Relaxed crystal structures

AuIn2GaO5 (P-3m1), relaxed in r2SCAN:
{"group": "P-3m1", "cell": {"a": 3.32, "c": 24.413}, "sites": [["Au", "2d", "1/3", "2/3", 0.1266], ["In", "1a", 0, 0, 0], ["In", "1b", 0, 0, 0.5], ["In", "2c", 0, 0, 0.2531], ["Ga", "2d", "1/3", "2/3", 0.6235], ["O", "2c", 0, 0, 0.3765], ["O", "2d", "1/3", "2/3", 0.0426], ["O", "2d", "1/3", "2/3", 0.2106], ["O", "2d", "1/3", "2/3", 0.5432], ["O", "2d", "1/3", "2/3", 0.7036]]}

AuIn2GaO5 (P-6m2), relaxed in r2SCAN:
{"group": "P-6m2", "cell": {"a": 3.32, "c": 12.206}, "sites": [["Au", "1c", "1/3", "2/3", 0], ["O", "2h", "1/3", "2/3", 0.168], ["In", "2g", 0, 0, 0.2531], ["O", "2i", "2/3", "1/3", 0.3396], ["Ga", "1f", "2/3", "1/3", 0.5], ["O", "1b", 0, 0, 0.5]]}

AuIn2GaO5 (C2/m), relaxed in r2SCAN:
{"group": "C2/m", "cell": {"a": 23.932, "b": 3.283, "c": 6.215, "beta": 90.16}, "sites": [["In", "4i", 0.3114, 0, 0.0453], ["In", "4i", 0.9247, 0, 0.2441], ["Ga", "4i", 0.4487, 0, 0.7428], ["Au", "4i", 0.8047, 0, 0.5523], ["O", "4i", 0.1658, 0, 0.7524], ["O", "4i", 0.7791, 0, 0.8598], ["O", "4i", 0.4053, 0, -0.0038], ["O", "4i", 0.0137, 0, 0.2245], ["O", "4i", 0.426, 0, 0.462]]}

AuIn2GaO5 (P63/mmc), relaxed in r2SCAN:
{"group": "P6_3/mmc", "cell": {"a": 3.32, "c": 24.413}, "sites": [["Au", "2a", 0, 0, 0], ["O", "4e", 0, 0, 0.084], ["In", "4f", "1/3", "2/3", 0.1266], ["O", "4f", "2/3", "1/3", 0.1698], ["Ga", "2d", "2/3", "1/3", 0.25], ["O", "2c", "1/3", "2/3", 0.25]]}

AuIn2GaO5 (R3m), relaxed in r2SCAN:
{"group": "R3m", "cell": {"a": 3.312, "c": 36.778}, "sites": [["Au", "3a", 0, 0, 0], ["O", "3a", 0, 0, 0.0557], ["In", "3a", 0, 0, 0.7509], ["O", "3a", 0, 0, 0.4462], ["Ga", "3a", 0, 0, 0.4996], ["O", "3a", 0, 0, 0.8326], ["O", "3a", 0, 0, 0.5532], ["In", "3a", 0, 0, 0.2493], ["O", "3a", 0, 0, 0.9441]]}

CuIn2GaO5 (P-6m2), relaxed in r2SCAN:
{"group": "P-6m2", "cell": {"a": 3.316, "c": 11.795}, "sites": [["Cu", "1c", "1/3", "2/3", 0], ["O", "2h", "1/3", "2/3", 0.155], ["In", "2g", 0, 0, 0.2444], ["O", "2i", "2/3", "1/3", 0.3339], ["Ga", "1f", "2/3", "1/3", 0.5], ["O", "1b", 0, 0, 0.5]]}

CuIn2GaO5 (C2/m), relaxed in r2SCAN:
{"group": "C2/m", "cell": {"a": 23.587, "b": 3.256, "c": 6.093, "beta": 86.82}, "sites": [["In", "4i", 0.3093, 0, 0.0516], ["In", "4i", 0.9185, 0, 0.2699], ["Ga", "4i", 0.4513, 0, 0.7574], ["Cu", "4i", 0.7969, 0, 0.5507], ["O", "4i", 0.1731, 0, 0.734], ["O", "4i", 0.7834, 0, 0.8492], ["O", "4i", 0.4056, 0, 0.0183], ["O", "4i", 0.0094, 0, 0.2321], ["O", "4i", 0.4179, 0, 0.4944]]}
